Relaxed structures from a DFT study of an O vacancy in amorphous InGaZnO4 (cooled at 3 K/ps)

They can include metastable forms and reference structures, such as a clean host or a free molecule. Learned potentials proposed many of the starting structures, and made any amorphous part.

A periodic cell (Ga24In24O95Zn24), relaxed in r2SCAN:
167
Lattice="12.899 0 0 0 12.899 0 0 0 12.899" pbc="T T T"
O 5.401 6.632 0.213
O 1.768 2.89 0.316
O 5.205 3.806 0.43
O 7.775 4.72 0.367
O 6.999 1.431 0.543
O 2.22 7.787 0.529
O 9.134 11.124 0.488
O 11.06 8.49 0.583
O 8.01 7.992 0.681
O 0.174 5.218 0.825
Ga 9.663 7.308 0.916
Zn 2.116 0.905 1.049
Ga 5.262 1.07 1.138
O 3.31 10.351 1.112
In 8.548 0.084 1.25
Zn 3.479 3.513 1.228
Ga 6.186 5.244 1.152
In 4.321 8.322 1.173
Zn 1.452 9.646 1.152
In 9.712 4.32 1.337
In 12.817 3.228 1.425
Zn 10.433 10.116 1.43
O 5.293 12.154 1.589
Ga 11.617 0.044 1.748
In 1.708 6.19 1.808
O 0.18 1.208 2.041
O 3.744 1.723 1.985
O 10.172 1.13 2.132
Zn 7.534 9.167 2.156
Ga 3.74 11.544 2.446
O 2.903 4.706 2.538
O 9.68 6.294 2.481
O 5.722 9.037 2.644
O 11.364 11.347 2.668
O 2.211 12.512 2.724
O 11.346 3.911 2.77
O 8.581 3.601 2.942
O 6.109 5.595 2.916
O 3.327 7.371 2.853
O 9.264 9.355 2.989
O 1.199 9.633 3.036
O 8.045 12.087 3.093
O 0.657 6.803 3.497
O 5.739 1.44 3.56
Zn 11.9 5.571 3.615
Ga 1.098 0.768 3.678
Zn 10.117 2.385 3.695
In 8.017 5.496 3.783
In 4.15 5.688 3.922
Zn 6.323 12.48 3.909
Zn 7.19 2.583 3.969
Ga 1.965 8.199 3.963
Ga 3.946 1.99 4.069
O 2.001 2.271 4.052
Zn 10.047 8.013 4.129
In 9.683 11.215 4.058
O 4.594 11.308 4.091
Ga 5.063 9.44 4.307
In 0.105 10.524 4.539
O 12.748 12.663 4.563
O 4.198 3.672 4.846
O 3.449 8.88 4.934
O 11.245 6.801 5.047
O 8.681 1.933 5.089
O 8.477 7.041 5.071
O 11.047 9.835 5.069
O 11.416 2.131 5.202
O 0.046 4.569 5.223
Zn 1.955 3.799 5.325
O 7.262 4.15 5.252
O 6.402 9.297 5.526
O 2.408 5.793 5.628
O 5.213 6.304 5.628
Zn 3.351 11.952 5.554
O 3.675 0.917 5.693
O 0.937 8.575 5.651
O 7.021 12.337 5.759
O 9.998 12.438 5.815
Ga 11.625 0.451 5.87
In 0.353 6.58 5.89
Zn 6.751 7.449 6.02
O 1.564 11.188 6.047
Zn 5.587 4.26 6.055
Ga 8.421 0.504 6.189
Ga 11.738 3.627 6.174
Zn 9.811 6.447 6.427
Zn 8.467 3.415 6.56
O 10.143 4.515 6.608
In 2.601 9.364 6.798
Zn 11.054 9.417 6.916
In 6.321 10.816 6.957
O 4.202 10.889 6.959
O 1.994 3.014 7.174
In 3.725 6.035 7.205
Ga 3.11 1.575 7.35
O 12.515 0.486 7.455
O 7.898 1.505 7.689
O 7.425 7.074 7.785
O 10.282 7.852 7.792
O 5.293 4.724 7.882
O 3.572 7.911 7.923
O 12.181 3.42 7.971
O 0.104 6.278 7.98
In 0.81 11.79 8.019
O 11.879 10.593 8.103
O 4.604 2.156 8.28
O 7.849 10.322 8.265
Zn 6.133 1.044 8.49
O 8.245 4.16 8.484
O 2.688 0.156 8.591
Zn 10.429 4.237 8.637
In 1.036 4.43 8.553
O 2.215 10.33 8.691
O 5.769 12.115 8.748
Ga 3.988 11.329 8.82
Zn 12.005 1.654 8.85
In 8.548 8.385 8.894
O 2.971 5.062 8.976
In 6.747 5.618 9.108
Zn 11.731 7.177 9.143
O 10.165 2.241 9.342
Ga 8.347 2.511 9.317
Ga 4.287 3.709 9.259
O 5.123 9.795 9.355
Ga 4.225 8.239 9.603
Ga 6.783 10.601 9.848
Ga 11.297 10.7 9.871
O 10.757 5.499 10.083
O 0.213 11.576 10.217
O 6.914 1.81 10.265
O 5.358 6.989 10.278
O 11.422 8.807 10.275
O 3.116 2.761 10.525
O 5.629 4.278 10.525
O 0.514 4.164 10.608
O 7.998 6.506 10.602
O 7.829 9.209 10.613
O 12.342 1.416 10.722
O 2.72 8.346 10.692
O 3.528 11.488 10.749
In 3.179 0.711 10.795
In 1.814 10.253 10.786
O 8.787 3.505 11.178
Ga 9.194 5.32 11.191
O 6.672 11.547 11.409
Zn 7.225 0.39 11.505
In 10.466 2.007 11.465
O 0.136 7.038 11.453
Ga 1.991 3.75 11.583
Zn 4.638 5.625 11.568
Ga 0.043 12.836 11.602
Ga 1.956 7.073 11.741
Zn 9.991 11.629 11.733
In 12.083 5.186 11.846
In 6.783 7.911 11.848
O 9.136 0.536 11.98
In 6.788 3.186 12.023
O 2.759 5.424 11.978
Ga 12.11 8.584 11.97
O 1.738 0.129 12.234
O 4.656 0.616 12.277
O 0.521 9.827 12.385
O 5.288 9.245 12.479
In 4.888 11.277 12.477
O 10.181 5.894 12.682
O 11.183 3.359 12.882
O 11.672 12.519 12.863

A periodic cell (Ga24In24O95Zn24), relaxed in HSE06:
167
Lattice="12.899 0 0 0 12.899 0 0 0 12.899" pbc="T T T"
O 5.418 6.637 0.222
O 1.767 2.905 0.323
O 5.21 3.83 0.39
O 7.784 4.697 0.388
O 6.992 1.425 0.522
O 2.245 7.767 0.539
O 9.117 11.146 0.512
O 11.046 8.508 0.573
O 8.017 8.018 0.65
O 0.193 5.211 0.823
Ga 9.657 7.319 0.898
Zn 2.119 0.926 1.031
Ga 5.243 1.044 1.04
Ga 6.194 5.241 1.147
O 3.322 10.33 1.133
Zn 3.498 3.503 1.236
In 4.335 8.32 1.188
Zn 1.473 9.638 1.159
In 8.552 0.103 1.261
In 12.804 3.231 1.402
In 9.715 4.34 1.35
Zn 10.428 10.133 1.439
O 5.285 12.148 1.53
Ga 11.616 0.057 1.749
In 1.721 6.184 1.812
O 3.786 1.71 1.944
O 0.174 1.226 2.041
O 10.175 1.147 2.121
Zn 7.54 9.188 2.124
Ga 3.757 11.558 2.426
O 2.945 4.73 2.519
O 9.645 6.318 2.468
O 5.734 9.038 2.648
O 11.345 11.376 2.68
O 2.223 12.522 2.692
O 11.354 3.929 2.753
O 6.11 5.579 2.913
O 3.335 7.378 2.869
O 8.597 3.617 2.958
O 9.258 9.375 3.002
O 1.16 9.619 3.043
O 8.059 12.131 3.109
O 0.681 6.788 3.494
Zn 11.943 5.558 3.63
Ga 1.119 0.771 3.654
O 5.73 1.455 3.652
Zn 10.12 2.391 3.699
In 8.006 5.5 3.779
In 4.155 5.693 3.923
Zn 6.336 12.506 3.938
O 2.036 2.262 4.042
Zn 7.197 2.6 3.989
Ga 1.963 8.204 3.964
Ga 3.964 1.99 4.119
Zn 10.032 7.992 4.101
In 9.685 11.226 4.06
O 4.605 11.328 4.073
Ga 5.062 9.456 4.298
In 0.109 10.53 4.548
O 12.784 12.672 4.563
O 4.186 3.686 4.867
O 3.438 8.928 4.916
O 11.263 6.81 5.035
O 8.686 1.95 5.116
O 8.479 7.027 5.072
O 11.062 9.865 5.073
O 11.419 2.138 5.211
O 0.051 4.567 5.24
Zn 1.968 3.789 5.342
O 7.264 4.171 5.26
O 6.379 9.301 5.535
O 2.404 5.79 5.648
O 5.196 6.312 5.625
Zn 3.35 11.938 5.554
O 3.647 0.906 5.718
O 0.955 8.552 5.659
O 7.049 12.325 5.774
O 10.009 12.458 5.798
Ga 11.644 0.454 5.858
In 0.365 6.573 5.903
Zn 6.746 7.452 6.018
Zn 5.588 4.283 6.058
O 1.554 11.171 6.054
Ga 8.434 0.51 6.199
Ga 11.747 3.625 6.192
Zn 9.839 6.451 6.41
Zn 8.479 3.439 6.558
O 10.162 4.523 6.629
In 2.606 9.356 6.794
Zn 11.043 9.434 6.915
In 6.31 10.824 6.949
O 4.198 10.881 6.962
O 1.976 2.998 7.188
In 3.717 6.032 7.21
Ga 3.099 1.569 7.37
O 12.507 0.463 7.457
O 7.896 1.478 7.707
O 7.389 7.072 7.796
O 10.262 7.866 7.791
O 5.28 4.734 7.887
O 3.559 7.902 7.922
O 12.185 3.405 7.982
O 0.087 6.259 7.977
In 0.799 11.773 8.016
O 11.877 10.591 8.113
O 4.597 2.153 8.287
O 7.825 10.318 8.252
Zn 6.125 1.035 8.507
O 8.231 4.155 8.478
O 2.68 0.149 8.606
In 1.027 4.423 8.563
Zn 10.436 4.23 8.652
O 2.207 10.326 8.68
O 5.75 12.103 8.742
Ga 3.977 11.314 8.823
Zn 11.985 1.634 8.851
In 8.516 8.39 8.855
O 2.957 5.043 8.957
In 6.737 5.61 9.114
Zn 11.717 7.177 9.14
O 10.153 2.252 9.345
Ga 8.338 2.508 9.3
Ga 4.278 3.706 9.26
O 5.103 9.787 9.365
Ga 4.214 8.225 9.602
Ga 6.766 10.586 9.834
Ga 11.306 10.687 9.881
O 10.757 5.5 10.095
O 0.22 11.566 10.22
O 6.931 1.807 10.273
O 5.346 6.983 10.284
O 11.457 8.803 10.282
O 3.103 2.752 10.522
O 5.628 4.268 10.514
O 0.509 4.162 10.618
O 7.971 6.476 10.618
O 7.806 9.182 10.578
O 12.295 1.387 10.729
O 2.704 8.334 10.683
In 3.158 0.701 10.771
In 1.806 10.234 10.768
O 3.504 11.47 10.752
O 8.784 3.515 11.177
Ga 9.197 5.323 11.196
O 6.676 11.539 11.385
Zn 7.247 0.378 11.501
In 10.447 2.029 11.46
O 0.141 7.031 11.488
Ga 1.992 3.749 11.583
Zn 4.651 5.609 11.587
Ga 0.033 12.824 11.603
Ga 1.961 7.069 11.751
In 6.775 7.908 11.837
Zn 9.989 11.634 11.753
In 12.088 5.191 11.855
O 9.152 0.549 11.998
In 6.799 3.194 12.011
O 2.762 5.421 11.955
Ga 12.123 8.582 11.981
O 1.727 0.167 12.211
O 4.664 0.593 12.203
O 0.548 9.806 12.383
In 4.893 11.256 12.439
O 5.294 9.238 12.491
O 10.182 5.896 12.686
O 11.172 3.372 12.878
O 11.699 12.475 12.886
